Relaxed point defects in Ba2CaTeO6 (Fm-3m)

Each is one defect in a periodic cell, named by the atoms that it adds and removes. Nearby atoms may have rearranged, and its site needn't be the most stable one. Unless it was free, the lattice is the bulk crystal's, which may come from another functional.

One Ba vacancy (Ba11Ca6O36Te6, charge -2), loosely relaxed in r2SCAN:
59
Lattice="8.4096 4.2048 -4.2048 4.2048 -8.4096 -4.2048 -4.2048 -4.2048 -8.4096" pbc="T T T"
Ba 6.334 -6.302 -14.725
O 1.883 -8.326 -12.702
O 6.432 -8.458 -12.591
O 4.223 -6.14 -12.626
Te 4.22 -4.207 -12.635
O 6.15 -4.202 -12.632
O 4.209 -2.273 -12.636
Ca 0.07 -12.546 -12.549
Ca 4.134 -8.482 -12.549
O 8.307 -6.519 -12.547
O -0.087 -8.327 -10.73
O 4.223 -4.2 -10.708
Ba 2.098 -6.373 -10.512
Ba 6.311 -6.319 -10.516
Ba 2.106 -2.104 -10.506
Ba 6.329 -2.061 -10.54
O 0.045 -4.266 -10.375
O 4.287 -8.317 -10.291
O 8.431 -4.199 -10.347
O 4.118 -0.089 -10.307
Ca 0.07 -8.483 -8.484
O 0.041 -6.186 -8.456
O -1.888 -4.305 -8.496
O 1.958 -4.261 -8.469
O 0.074 -2.332 -8.512
Te 4.23 -8.381 -8.375
O 4.244 -6.45 -8.36
O 8.433 -6.116 -8.411
Te 0.026 -4.248 -8.444
Ca 4.213 -4.203 -8.421
O 6.497 -4.191 -8.426
Te 8.425 -4.189 -8.414
O 10.355 -4.187 -8.401
O 8.414 -2.259 -8.42
O 4.16 -1.954 -8.374
Te 4.169 -0.021 -8.395
O 2.317 -8.337 -8.321
O 6.084 -0.071 -8.326
O 0.077 -4.302 -6.532
O 8.41 -4.19 -6.481
O 4.145 -0.027 -6.462
O 4.24 -8.365 -6.436
Ba 6.333 2.127 -6.354
Ba 2.115 -6.295 -6.318
Ba 2.049 -2.106 -6.31
Ba 6.292 -2.101 -6.316
Ba 6.303 -6.31 -6.249
O 4.163 -4.168 -6.165
O 8.419 -0.006 -6.155
O 4.119 -6.094 -4.284
O 2.231 -4.166 -4.251
Ca -0.071 -4.132 -4.281
O 4.159 -2.249 -4.255
Te 4.169 -4.182 -4.232
Ca 4.213 0.008 -4.213
O 6.497 -0.008 -4.23
O 0.083 -1.883 -4.111
O 1.957 0.063 -4.147
Ba 2.112 -2.101 -2.12

One Te vacancy (Ba12Ca6O36Te5, charge -6), loosely relaxed in r2SCAN:
59
Lattice="8.4096 4.2048 -4.2048 4.2048 -8.4096 -4.2048 -4.2048 -4.2048 -8.4096" pbc="T T T"
Ba 6.332 -6.278 -14.729
Ca 4.17 -8.444 -12.723
O 6.481 -8.418 -12.666
O 8.393 -6.495 -12.655
O 4.195 -6.131 -12.656
O 1.915 -8.374 -12.628
Te 4.203 -4.204 -12.617
O 6.093 -4.213 -12.607
Ca 8.283 -4.203 -12.618
O 4.211 -2.277 -12.579
Ca 4.237 0.036 -12.509
O -0.012 -8.43 -10.692
O 4.194 -4.164 -10.69
O 4.205 -8.412 -10.622
Ba 2.075 -2.13 -10.505
Ba 6.331 -2.093 -10.543
Ba 2.359 -10.251 -10.28
O 0.011 -4.184 -10.337
O 8.394 -4.169 -10.326
O 4.185 -0.033 -10.311
Ba 2.326 -6.578 -10.246
Ba 6.03 -6.584 -10.238
O 1.982 -8.415 -8.406
O 4.203 -6.198 -8.409
O -0.01 -6.129 -8.391
O 8.424 -6.118 -8.375
O -1.917 -4.24 -8.405
Te -0.001 -4.212 -8.42
O 1.915 -4.192 -8.444
O 6.481 -4.157 -8.405
Te 8.408 -4.215 -8.422
O 10.336 -4.195 -8.363
Ca 4.17 -4.097 -8.376
O 0.017 -2.295 -8.433
O 8.388 -2.305 -8.38
O 4.224 -1.899 -8.444
Ca 8.442 -0.107 -8.448
Te 4.203 0.011 -8.401
O 6.131 -0.045 -8.42
Ba 2.357 -6.541 -6.567
Ba 6.582 2.378 -6.584
Ba 6.051 -6.563 -6.545
O -0.025 -4.224 -6.503
O 8.426 -4.17 -6.512
O 4.218 -0.035 -6.498
Ba 6.279 -2.112 -6.282
O 4.202 -8.405 -6.201
O 4.224 -4.186 -6.117
Ba 1.844 -1.866 -6.052
O 8.417 -0.04 -6.135
O 4.186 -6.115 -4.186
O 2.287 -4.218 -4.174
Te 4.203 -4.197 -4.199
O 4.212 -2.28 -4.229
O -0.002 -2.21 -4.21
O 2.22 0.006 -4.211
Ca 4.328 -0.001 -4.206
O 6.518 0.009 -4.218
Ba 1.877 -1.834 -2.375

One Te vacancy (Ba12Ca6O36Te5, charge -5, atomic moments summing to 0.9 μB), loosely relaxed in r2SCAN:
59
Lattice="8.4096 4.2048 -4.2048 4.2048 -8.4096 -4.2048 -4.2048 -4.2048 -8.4096" pbc="T T T"
Ba 6.326 -6.284 -14.728
Ca 4.172 -8.44 -12.717
O 6.481 -8.413 -12.654
O 1.916 -8.372 -12.624
O 8.401 -6.492 -12.649
O 4.193 -6.131 -12.649
Te 4.203 -4.204 -12.617
O 6.098 -4.214 -12.605
Ca 8.29 -4.203 -12.618
O 4.213 -2.277 -12.585
Ca 4.235 0.031 -12.516
O -0.005 -8.427 -10.69
O 4.191 -4.173 -10.69
O 4.205 -8.412 -10.598
Ba 2.082 -2.123 -10.508
Ba 6.325 -2.096 -10.536
Ba 2.328 -10.282 -10.311
Ba 2.299 -6.542 -10.282
Ba 6.06 -6.548 -10.277
O 0.004 -4.186 -10.339
O 8.402 -4.176 -10.329
O 4.184 -0.026 -10.314
O 2.01 -8.414 -8.408
O 4.204 -6.224 -8.409
O -0.001 -6.131 -8.391
O 8.415 -6.122 -8.38
O -1.919 -4.241 -8.406
Te -0.002 -4.211 -8.419
O 1.916 -4.195 -8.444
O 6.481 -4.171 -8.41
Te 8.409 -4.215 -8.422
O 10.336 -4.2 -8.375
Ca 4.173 -4.103 -8.381
O 0.014 -2.293 -8.428
O 8.386 -2.302 -8.387
O 4.226 -1.902 -8.438
Ca 8.44 -0.101 -8.443
Te 4.203 0.01 -8.401
O 6.131 -0.031 -8.416
Ba 2.328 -6.515 -6.533
Ba 6.078 -6.534 -6.515
O -0.021 -4.219 -6.5
O 8.428 -4.177 -6.51
O 4.211 -0.027 -6.495
Ba 6.554 2.344 -6.546
Ba 6.284 -2.109 -6.29
O 4.202 -8.405 -6.225
O 4.222 -4.191 -6.119
Ba 1.876 -1.893 -6.087
O 8.419 -0.032 -6.134
O 4.188 -6.116 -4.191
O 2.286 -4.213 -4.175
Te 4.204 -4.198 -4.199
O 4.204 -2.278 -4.228
O -0.001 -2.184 -4.212
O 2.192 0.005 -4.21
Ca 4.321 0 -4.207
O 6.513 0.009 -4.219
Ba 1.902 -1.868 -2.335

One interstitial O atom (Ba12Ca6O37Te6, charge -2), loosely relaxed in r2SCAN:
61
Lattice="8.4096 4.2048 -4.2048 4.2048 -8.4096 -4.2048 -4.2048 -4.2048 -8.4096" pbc="T T T"
Ba 6.309 -6.285 -14.734
O 4.207 -6.128 -12.664
O 6.489 -8.453 -12.639
Ca 4.217 -8.417 -12.598
O 8.423 -6.522 -12.648
Te 4.181 -4.197 -12.602
O 6.113 -4.159 -12.607
Ca 8.409 -4.219 -12.585
O 4.172 -2.272 -12.564
O 1.942 -8.373 -12.543
O -0.015 -8.406 -10.651
O 4.208 -4.241 -10.671
Ba 6.291 -6.296 -10.646
Ba 2.083 -10.509 -10.495
Ba 2.092 -6.306 -10.501
Ba 2.151 -2.143 -10.472
Ba 6.34 -2.127 -10.458
O 4.203 -8.401 -10.34
O -0.03 -4.169 -10.3
O 8.462 -4.162 -10.316
O 4.224 -0.047 -10.332
Te 4.174 -8.508 -8.412
O 2.217 -8.443 -8.41
O 6.682 -6.724 -8.402
O 3.99 -6.574 -8.358
O 0.012 -6.146 -8.437
O 9.086 -5.98 -8.387
Ca 4.311 -4.32 -8.391
Ca -4.194 -4.203 -8.401
Te 0.023 -4.22 -8.389
O 1.955 -4.228 -8.445
Te 8.508 -4.159 -8.377
O 6.57 -4.004 -8.392
O 10.427 -3.831 -8.371
O 8.428 -2.214 -8.353
O 4.204 -1.979 -8.396
O 6.129 -0.076 -8.41
Te 4.209 -0.047 -8.41
O -1.906 -4.226 -8.322
O 0.031 -2.293 -8.317
O 4.203 -8.507 -6.472
O 0.075 -4.288 -6.47
O 4.206 -0.023 -6.494
O 8.444 -4.204 -6.445
Ba 2.126 -6.331 -6.299
Ba 2.137 -2.161 -6.326
Ba 6.305 -2.085 -6.28
Ba 6.318 2.072 -6.337
Ba 6.307 -6.278 -6.154
O 4.229 -4.184 -6.105
O 8.411 0.045 -6.12
O -0.361 -2.014 -4.279
O 4.212 -6.093 -4.165
Ca 0.01 -4.201 -4.198
O 2.288 -4.164 -4.182
Te 4.214 -4.168 -4.171
O 4.247 -2.259 -4.166
O 1.786 -0.713 -4.205
O 6.474 -0.04 -4.186
Ca 4.019 0.181 -4.19
Ba 2.125 -2.117 -2.049

One interstitial O atom (Ba12Ca6O37Te6, charge -1, atomic moments summing to 0.9 μB), loosely relaxed in r2SCAN:
61
Lattice="8.4096 4.2048 -4.2048 4.2048 -8.4096 -4.2048 -4.2048 -4.2048 -8.4096" pbc="T T T"
Ba 6.314 -6.291 -14.725
O 4.22 -6.127 -12.657
O 1.936 -8.387 -12.557
Ca 4.212 -8.412 -12.597
O 6.488 -8.441 -12.622
O 8.415 -6.51 -12.623
Te 4.193 -4.196 -12.607
O 6.122 -4.161 -12.604
Ca 8.404 -4.206 -12.592
O 4.172 -2.273 -12.563
Ca 4.211 -0.001 -12.601
O -0.018 -8.412 -10.657
Ba 6.28 -6.284 -10.694
O 4.209 -4.244 -10.676
Ba 2.086 -10.518 -10.487
Ba 2.098 -6.312 -10.492
Ba 2.131 -2.122 -10.479
Ba 6.329 -2.118 -10.475
O 4.176 -8.394 -10.332
O 0.002 -4.191 -10.303
O 8.451 -4.148 -10.318
O 4.216 -0.024 -10.328
Te 4.149 -8.487 -8.404
O 2.22 -8.401 -8.403
O 6.825 -6.879 -8.4
O 4.123 -6.558 -8.35
O -0.004 -6.139 -8.417
O 8.923 -6.005 -8.392
Ca 4.277 -4.282 -8.391
O -1.911 -4.205 -8.358
Te 0.022 -4.217 -8.389
O 1.954 -4.227 -8.414
Te 8.49 -4.15 -8.384
O 6.558 -4.149 -8.395
O 10.406 -3.901 -8.38
O 8.385 -2.225 -8.363
O 4.206 -1.969 -8.41
O 6.128 -0.052 -8.414
Te 4.21 -0.037 -8.406
O 0.028 -2.287 -8.35
O 4.175 -8.494 -6.469
O 0.041 -4.253 -6.469
O 8.44 -4.183 -6.452
O 4.213 -0.035 -6.491
Ba 2.122 -6.312 -6.302
Ba 2.119 -2.136 -6.312
Ba 6.31 -2.096 -6.293
Ba 6.309 2.084 -6.317
Ba 6.294 -6.263 -6.104
O 4.226 -4.185 -6.103
O 8.414 0.044 -6.121
O -0.29 -1.992 -4.255
O 4.209 -6.106 -4.174
Ca 0.002 -4.198 -4.195
O 2.283 -4.174 -4.189
Te 4.209 -4.181 -4.172
O 4.238 -2.272 -4.165
O 1.803 -0.528 -4.199
Ca 4.165 0.047 -4.19
O 6.488 -0.041 -4.193
Ba 2.108 -2.111 -2.065

One interstitial Ba atom (Ba13Ca6O36Te6, charge +2), loosely relaxed in r2SCAN:
61
Lattice="8.4096 4.2048 -4.2048 4.2048 -8.4096 -4.2048 -4.2048 -4.2048 -8.4096" pbc="T T T"
Ba 6.327 -6.272 -14.741
Ba 2.1 -10.522 -13.363
O 6.481 -8.414 -12.66
O 8.416 -6.503 -12.651
O 4.167 -2.287 -12.683
Ca 4.254 -8.388 -12.633
O 4.251 -6.148 -12.65
Te 4.203 -4.207 -12.65
O 6.137 -4.187 -12.628
Ca 4.172 -0.083 -12.585
O 1.891 -8.267 -12.407
Ba 6.343 -6.287 -10.907
O -0.132 -8.28 -10.664
O 4.205 -4.191 -10.736
Ba 2.127 -6.32 -10.545
Ba 2.096 -2.128 -10.537
Ba 6.317 -2.121 -10.534
O 4.051 -8.589 -10.396
O 8.591 -4.004 -10.389
O -0.178 -4.01 -10.307
O 4.22 -0.066 -10.335
Ba 2.081 -10.571 -10.173
O 4.104 -6.542 -8.695
O 8.587 -6.095 -8.727
O 6.546 -4.109 -8.7
O 0.078 -6.156 -8.577
Te 4.164 -8.49 -8.498
O 1.978 -4.251 -8.539
Ca 4.183 -4.172 -8.479
Te 8.498 -4.147 -8.496
Ca 0.012 -8.37 -8.425
Te 0.084 -4.284 -8.372
O 4.194 -1.96 -8.387
Te 4.207 -0.048 -8.426
O 6.14 -0.037 -8.416
Ca 8.439 -0.046 -8.411
O 2.269 -8.489 -8.328
O 10.387 -4.155 -8.323
O 8.459 -2.274 -8.255
O -1.87 -4.353 -8.171
O 0.148 -2.342 -8.181
Ba 6.367 -6.359 -7.72
O 4.418 -8.238 -6.57
O 8.232 -4.454 -6.573
O 0.177 -4.399 -6.469
O 4.21 0.003 -6.519
Ba 2.197 -6.311 -6.329
Ba 2.119 -2.142 -6.333
Ba 6.33 -2.136 -6.337
Ba 6.331 2.036 -6.328
O 4.382 -4.384 -6.087
O 8.424 -0.026 -6.149
O 1.9 -0.176 -4.502
O 2.263 -4.156 -4.293
O 4.166 -2.252 -4.298
Ca 4.287 -0.074 -4.274
Te 4.149 -4.141 -4.154
O 6.489 -0.061 -4.233
O -0.049 -1.981 -4.123
O 4.081 -6.101 -3.959
Ba 2.092 -2.09 -2.102

One interstitial Ca atom (Ba12Ca7O36Te6, charge +2), loosely relaxed in r2SCAN:
61
Lattice="8.4096 4.2048 -4.2048 4.2048 -8.4096 -4.2048 -4.2048 -4.2048 -8.4096" pbc="T T T"
Ba 6.362 -6.258 -14.736
Ca 4.208 -8.446 -12.653
O 6.481 -8.425 -12.748
O 4.22 -6.169 -12.749
O 8.427 -6.498 -12.586
Te 4.206 -4.222 -12.647
O 6.143 -4.219 -12.572
O 4.189 -2.307 -12.56
Ca 4.145 -0.093 -12.552
O 1.918 -8.45 -12.399
Ba 6.279 -6.365 -10.928
O 4.133 -4.322 -10.732
O -0.115 -8.387 -10.647
Ba 2.141 -6.34 -10.512
Ba 2.098 -2.155 -10.507
Ba 6.309 -2.103 -10.541
O 8.68 -3.944 -10.357
Ba 2.122 -10.535 -10.304
O 4.29 -8.362 -10.348
O -0.054 -4.028 -10.291
O 4.309 0.019 -10.33
O 8.483 -6.13 -8.821
O 6.516 -4.184 -8.79
O 0.085 -6.145 -8.553
O 2.328 -8.398 -8.453
Ca 4.186 -4.159 -8.451
Te 8.467 -4.18 -8.49
O 4.216 -1.95 -8.473
Ca 0.039 -8.38 -8.396
Te 4.238 -8.42 -8.422
O 4.276 -6.469 -8.407
Te 0.049 -4.259 -8.355
O 1.959 -4.188 -8.396
Te 4.221 -0.036 -8.428
Ca 8.437 -0.035 -8.395
O -1.904 -4.34 -8.275
O 6.149 -0.011 -8.334
O 10.333 -4.246 -8.179
O -0.017 -2.323 -8.169
O 8.417 -2.316 -8.156
Ca 6.479 -6.209 -8.014
O 8.03 -4.642 -6.63
O 4.24 -8.401 -6.482
O 4.116 -0.085 -6.517
O 0.062 -4.394 -6.447
Ba 2.199 -6.26 -6.327
Ba 2.109 -2.105 -6.297
Ba 6.302 -2.119 -6.322
Ba 6.361 2.066 -6.34
O 4.377 -4.271 -6.08
O 8.488 0.067 -6.144
Ba 6.212 -6.43 -5.388
O 2.285 -4.157 -4.291
O 6.494 -0.041 -4.301
O 4.246 -2.278 -4.178
O 0.046 -1.925 -4.237
Ca 4.286 -0.065 -4.237
O 1.978 0.012 -4.204
O 4.101 -6.139 -4.067
Te 4.183 -4.181 -4.144
Ba 2.119 -2.106 -2.077

One interstitial Ca atom (Ba12Ca7O36Te6, charge +1, atomic moments summing to 0.9 μB), loosely relaxed in r2SCAN:
61
Lattice="8.4096 4.2048 -4.2048 4.2048 -8.4096 -4.2048 -4.2048 -4.2048 -8.4096" pbc="T T T"
Ba 6.357 -6.262 -14.738
O 6.477 -8.417 -12.782
O 4.23 -6.174 -12.787
Te 4.197 -4.229 -12.65
Ca 4.194 -8.46 -12.647
O 8.429 -6.503 -12.552
O 6.135 -4.216 -12.539
O 4.172 -2.316 -12.521
Ca 4.182 -0.102 -12.545
O 1.905 -8.473 -12.354
Ba 6.272 -6.37 -10.907
O 4.064 -4.371 -10.747
O -0.145 -8.403 -10.637
Ba 2.133 -6.342 -10.516
Ba 2.052 -2.135 -10.535
Ba 6.309 -2.111 -10.531
O 8.726 -3.887 -10.413
Ba 2.124 -10.524 -10.303
O 4.327 -8.326 -10.333
O -0.029 -4.028 -10.285
O 4.347 0.07 -10.329
O 8.516 -6.256 -8.909
O 6.386 -4.165 -8.874
O 0.094 -6.15 -8.582
O 2.342 -8.384 -8.481
Ca 4.168 -4.164 -8.467
Te 8.506 -4.131 -8.512
O 4.196 -1.95 -8.535
Ca 0.039 -8.385 -8.396
Te 4.256 -8.399 -8.406
Te 0.044 -4.268 -8.351
O 1.949 -4.184 -8.371
Te 4.218 -0.042 -8.434
O 4.305 -6.461 -8.346
O -1.898 -4.369 -8.293
O 6.144 -0.015 -8.309
O 10.422 -4.211 -8.185
O 8.453 -2.215 -8.151
O -0.043 -2.341 -8.126
Ca 6.578 -6.12 -8.01
O 4.215 -8.436 -6.469
O 7.929 -4.755 -6.455
O 4.077 -0.16 -6.534
O 0.048 -4.424 -6.444
Ba 2.214 -6.247 -6.32
Ba 6.318 -2.164 -6.35
Ba 2.109 -2.109 -6.302
Ba 6.365 2.074 -6.34
O 4.372 -4.242 -6.067
O 8.529 0.113 -6.141
Ba 6.18 -6.459 -5.41
O 6.493 -0.069 -4.361
O 2.284 -4.129 -4.295
O 0.064 -1.905 -4.264
Ca 4.283 -0.078 -4.252
Ca 0.024 -4.202 -4.189
O 4.08 -6.131 -4.073
Te 4.18 -4.182 -4.133
O 4.259 -2.284 -4.143
O 1.987 0.038 -4.149
Ba 2.124 -2.103 -2.078

One interstitial Te atom (Ba12Ca6O36Te7, charge +4), loosely relaxed in r2SCAN:
61
Lattice="8.4096 4.2048 -4.2048 4.2048 -8.4096 -4.2048 -4.2048 -4.2048 -8.4096" pbc="T T T"
Ba 6.332 -6.262 -14.941
O 6.528 -8.535 -12.809
O 8.541 -6.494 -12.806
O 4.077 -6.087 -12.828
O 6.102 -4.081 -12.822
Te 4.15 -4.141 -12.682
Ca 4.19 -8.426 -12.589
O 4.153 -2.252 -12.562
Ca 4.186 -0.048 -12.591
O 1.928 -8.404 -12.52
Ba 6.312 -6.298 -11.68
O -0.022 -8.38 -10.666
O 4.293 -4.312 -10.741
Ba 2.094 -6.265 -10.553
Ba 6.286 -2.087 -10.583
Ba 2.071 -10.59 -10.478
Ba 2.113 -2.137 -10.467
O 4.318 -0.089 -10.367
O 0.032 -4.233 -10.27
O 4.477 -8.1 -10.19
O 8.155 -4.487 -10.207
Te 6.297 -6.315 -8.844
O 2.318 -8.243 -8.47
O 10.286 -4.344 -8.463
O 8.303 -2.326 -8.483
Te 4.27 -0.042 -8.462
Ca 0.046 -8.353 -8.437
Te 0.021 -4.233 -8.354
O 1.942 -4.229 -8.355
Ca 4.103 -4.089 -8.401
O 4.293 -1.942 -8.369
O 6.168 -0.01 -8.356
Te 4.169 -8.431 -8.339
O 0.03 -6.151 -8.325
O -1.917 -4.236 -8.347
Te 8.429 -4.185 -8.349
O 0.024 -2.283 -8.322
O 4.466 -6.378 -8.092
O 8.137 -6.239 -8.114
O 6.384 -4.46 -8.133
O 4.127 -8.477 -6.467
O 8.443 -4.162 -6.471
O 4.102 0.103 -6.521
O 0.024 -4.215 -6.445
Ba 2.111 -6.198 -6.28
Ba 2.134 -2.117 -6.337
Ba 6.278 -2.075 -6.279
Ba 6.271 2.027 -6.316
O 8.304 0.129 -6.18
O 4.205 -4.213 -6.081
Ba 6.307 -6.326 -5.74
O 0.117 -1.868 -4.307
Ca -0.008 -4.186 -4.21
O 2.261 -4.226 -4.187
Te 4.188 -4.191 -4.165
O 4.177 -2.281 -4.192
Ca 4.298 -0.121 -4.162
O 6.449 0.075 -4.186
O 4.177 -6.143 -4.14
O 2.016 0.259 -3.896
Ba 2.135 -2.12 -2.05

One interstitial Te atom (Ba12Ca6O36Te7, charge +3, atomic moments summing to 0.8 μB), loosely relaxed in r2SCAN:
61
Lattice="8.4096 4.2048 -4.2048 4.2048 -8.4096 -4.2048 -4.2048 -4.2048 -8.4096" pbc="T T T"
Ba 6.332 -6.26 -14.862
O 6.507 -8.486 -12.776
O 8.494 -6.498 -12.776
O 4.128 -6.105 -12.789
O 6.106 -4.111 -12.773
Te 4.158 -4.158 -12.669
Ca 4.199 -8.413 -12.602
O 4.152 -2.262 -12.579
Ca 4.188 -0.053 -12.591
O 1.923 -8.387 -12.494
Ba 6.318 -6.289 -11.467
O -0.048 -8.343 -10.667
O 4.261 -4.289 -10.736
Ba 2.107 -6.292 -10.527
Ba 2.1 -2.116 -10.488
Ba 6.301 -2.104 -10.548
Ba 2.084 -10.567 -10.426
O 4.289 -0.085 -10.362
O 4.312 -8.278 -10.266
O 8.349 -4.279 -10.285
O -0.017 -4.171 -10.282
Te 6.296 -6.301 -8.586
Te 4.249 -0.042 -8.456
Te 4.128 -8.478 -8.377
Ca 0.025 -8.355 -8.428
O 2.261 -8.376 -8.444
O 0.048 -6.142 -8.388
Te 0.032 -4.235 -8.357
O 1.945 -4.202 -8.391
O 10.349 -4.236 -8.418
Ca 4.119 -4.107 -8.409
Te 8.48 -4.135 -8.389
O 8.404 -2.264 -8.423
O 4.24 -1.944 -8.379
O 6.154 -0.023 -8.38
O 4.223 -6.462 -8.266
O 8.377 -6.153 -8.328
O -1.912 -4.263 -8.308
O 6.468 -4.215 -8.331
O 0.026 -2.286 -8.288
O 4.154 -8.46 -6.484
O 0.048 -4.251 -6.45
O 8.414 -4.204 -6.495
O 4.129 0.075 -6.524
Ba 2.117 -6.246 -6.289
Ba 2.114 -2.105 -6.31
Ba 6.297 -2.094 -6.297
Ba 6.272 2.054 -6.308
O 8.322 0.099 -6.166
O 4.252 -4.254 -6.088
Ba 6.295 -6.332 -5.593
O 0.029 -1.931 -4.263
Ca -0.001 -4.197 -4.203
O 2.268 -4.199 -4.212
Te 4.183 -4.175 -4.164
O 4.196 -2.268 -4.223
Ca 4.285 -0.098 -4.181
O 6.454 0.026 -4.192
O 4.167 -6.129 -4.092
O 1.941 0.042 -4.069
Ba 2.111 -2.111 -2.063

O in place of one Ba atom (Ba11Ca6O37Te6, charge -2), loosely relaxed in r2SCAN:
60
Lattice="8.4096 4.2048 -4.2048 4.2048 -8.4096 -4.2048 -4.2048 -4.2048 -8.4096" pbc="T T T"
O 8.72 -7.087 -14.923
Ba 6.243 -6.267 -14.744
O 6.478 -8.409 -12.66
O 1.895 -8.313 -12.673
O 4.202 -6.133 -12.684
Ca 0.101 -12.465 -12.594
Te 4.232 -4.197 -12.621
Ca 4.143 -8.488 -12.538
O 6.165 -4.232 -12.55
O 4.252 -2.266 -12.526
O 8.372 -6.568 -12.209
O -0.168 -8.491 -10.782
O 4.163 -4.284 -10.697
Ba 6.366 -2.11 -10.568
Ba 2.099 -6.377 -10.519
Ba 6.288 -6.287 -10.466
Ba 2.11 -2.109 -10.515
O 0.16 -4.172 -10.372
O 4.341 -8.25 -10.291
O 8.499 -4.118 -10.349
O 4.336 -0.081 -10.232
O 0.04 -6.204 -8.552
O -1.865 -4.304 -8.609
O 4.17 -1.933 -8.574
Ca 0.095 -8.563 -8.539
O 8.452 -6.114 -8.495
Te 0.034 -4.258 -8.452
O 6.514 -4.191 -8.479
Te 4.235 -8.377 -8.375
O 2.323 -8.318 -8.394
O 1.965 -4.283 -8.379
Ca 4.221 -4.19 -8.406
Te 8.443 -4.188 -8.418
O 0.11 -2.336 -8.439
O 8.422 -2.259 -8.351
O 4.266 -6.444 -8.282
O 10.374 -4.187 -8.333
Te 4.194 -0.042 -8.241
O 6.096 -0.084 -8.126
O -0.013 -4.392 -6.541
O 8.377 -4.268 -6.484
O 4.176 -8.461 -6.45
Ba 2.087 -6.307 -6.367
O 4.034 -0.307 -6.381
Ba 6.34 -6.306 -6.268
Ba 1.996 -2.145 -6.291
Ba 6.34 -2.121 -6.27
Ba 6.395 2.164 -6.307
O 4.214 -3.851 -6.19
O 8.503 0.089 -6.139
O 4.155 -6.016 -4.682
O 2.227 -4.156 -4.345
Te 4.175 -4.157 -4.279
Ca -0.084 -4.128 -4.286
O 6.511 0.034 -4.29
O 0.09 -1.881 -4.194
Ca 4.22 0.002 -4.186
O 4.181 -2.238 -4.053
O 1.961 0.064 -4.087
Ba 2.124 -2.114 -2.127

O in place of one Ba atom (Ba11Ca6O37Te6, charge -4), loosely relaxed in r2SCAN:
60
Lattice="8.4096 4.2048 -4.2048 4.2048 -8.4096 -4.2048 -4.2048 -4.2048 -8.4096" pbc="T T T"
Ca 8.554 -8.161 -16.362
Ba 6.131 -6.223 -14.796
O 8.479 -6.947 -14.228
O 6.462 -8.293 -12.777
O 1.895 -8.327 -12.71
O 6.178 -4.299 -12.668
Te 4.237 -4.207 -12.663
O 4.32 -2.295 -12.714
Ca 4.153 -8.462 -12.584
O 4.161 -6.136 -12.642
O 8.494 -6.498 -11.863
O -0.092 -8.199 -10.802
O 4.242 -4.214 -10.741
Ba 6.458 -2.203 -10.623
Ba 2.093 -6.377 -10.535
Ba 6.355 -6.34 -10.497
Ba 2.121 -2.153 -10.506
O 0.028 -4.289 -10.403
O 4.339 -8.322 -10.305
O 8.564 -4.142 -10.331
O 4.308 -0.907 -10.295
Ca 0.131 -8.777 -8.668
Te 4.226 0.103 -8.551
O 0.015 -6.209 -8.495
O -1.877 -4.252 -8.517
Te 0.035 -4.266 -8.471
O 1.964 -4.318 -8.525
O 6.515 -4.191 -8.503
Ca 4.227 -4.149 -8.463
O 0.117 -2.337 -8.538
Te 4.238 -8.361 -8.376
O 2.326 -8.306 -8.401
O 4.245 -6.43 -8.384
O 8.453 -6.101 -8.404
Te 8.442 -4.177 -8.417
O 8.424 -2.241 -8.424
O 10.38 -4.174 -8.292
O 6.128 -0.083 -8.337
O 4.072 -1.965 -8.151
O 0.102 -4.321 -6.567
O 8.34 -4.182 -6.492
O 4.058 -0.156 -6.452
O 4.209 -8.317 -6.439
Ba 2.137 -6.319 -6.352
Ba 2.142 -2.049 -6.367
Ba 6.18 -2.029 -6.391
Ba 6.422 2.175 -6.257
Ba 6.269 -6.304 -6.242
O 4.194 -4.156 -6.211
O 8.405 -0.015 -6.188
O 4.105 -6.039 -4.394
Ca -0.079 -4.089 -4.338
O 2.233 -4.111 -4.308
Te 4.175 -4.146 -4.285
O 4.189 -2.219 -4.328
Ca 4.224 0.029 -4.268
O 6.51 0.047 -4.228
O 0.084 -1.858 -4.098
O 1.964 0.084 -4.11
Ba 2.098 -2.066 -2.099

O in place of one Ba atom (Ba11Ca6O37Te6, charge -1, atomic moments summing to 0.9 μB), loosely relaxed in r2SCAN:
60
Lattice="8.4096 4.2048 -4.2048 4.2048 -8.4096 -4.2048 -4.2048 -4.2048 -8.4096" pbc="T T T"
Ba 6.257 -6.233 -14.75
O 6.515 -8.425 -12.849
O 4.205 -6.14 -12.667
Ca 4.139 -8.491 -12.553
O 1.874 -8.363 -12.647
Te 4.216 -4.201 -12.62
O 6.15 -4.222 -12.54
O 4.224 -2.261 -12.549
O 8.32 -6.545 -12.332
O 0.908 -11.309 -10.699
O -0.176 -8.443 -10.742
O 4.137 -4.261 -10.7
Ba 6.408 -2.16 -10.584
Ba 2.095 -6.393 -10.51
Ba 2.06 -2.171 -10.53
Ba 6.273 -6.268 -10.446
O 0.145 -4.215 -10.363
O 4.373 -8.294 -10.313
O 8.52 -4.147 -10.332
O 4.547 0.14 -10.323
O -1.884 -4.324 -8.612
O 4.219 -1.875 -8.642
Ca 0.087 -8.512 -8.501
O 0.042 -6.195 -8.497
O 8.444 -6.119 -8.459
O 6.503 -4.183 -8.486
O 0.066 -2.331 -8.463
Te 4.228 -8.38 -8.396
O 2.32 -8.33 -8.419
Te 0.016 -4.25 -8.438
O 1.949 -4.239 -8.353
Ca 4.205 -4.18 -8.416
Te 8.434 -4.193 -8.4
O 8.42 -2.262 -8.36
O 4.242 -6.444 -8.346
O 10.374 -4.192 -8.288
Te 4.179 -0.018 -8.217
O 6.068 -0.039 -8.075
O 4.148 -8.41 -6.464
O -0.044 -4.354 -6.526
O 8.342 -4.245 -6.474
Ba 2.096 -6.281 -6.354
O 3.927 -0.234 -6.384
Ba 6.297 -6.296 -6.25
Ba 1.956 -2.171 -6.268
Ba 6.326 -2.144 -6.258
Ba 6.382 2.177 -6.319
O 4.219 -4.042 -6.177
O 8.509 0.051 -6.136
O 4.052 -6.076 -4.446
Ca 4.291 -8.327 -4.254
Ca -0.1 -4.133 -4.268
O 2.209 -4.145 -4.318
O 6.495 0.016 -4.313
Te 4.156 -4.181 -4.244
O 0.077 -1.883 -4.163
Ca 4.201 -0.004 -4.176
O 4.178 -2.257 -4.14
O 1.947 0.054 -4.072
Ba 2.122 -2.117 -2.137
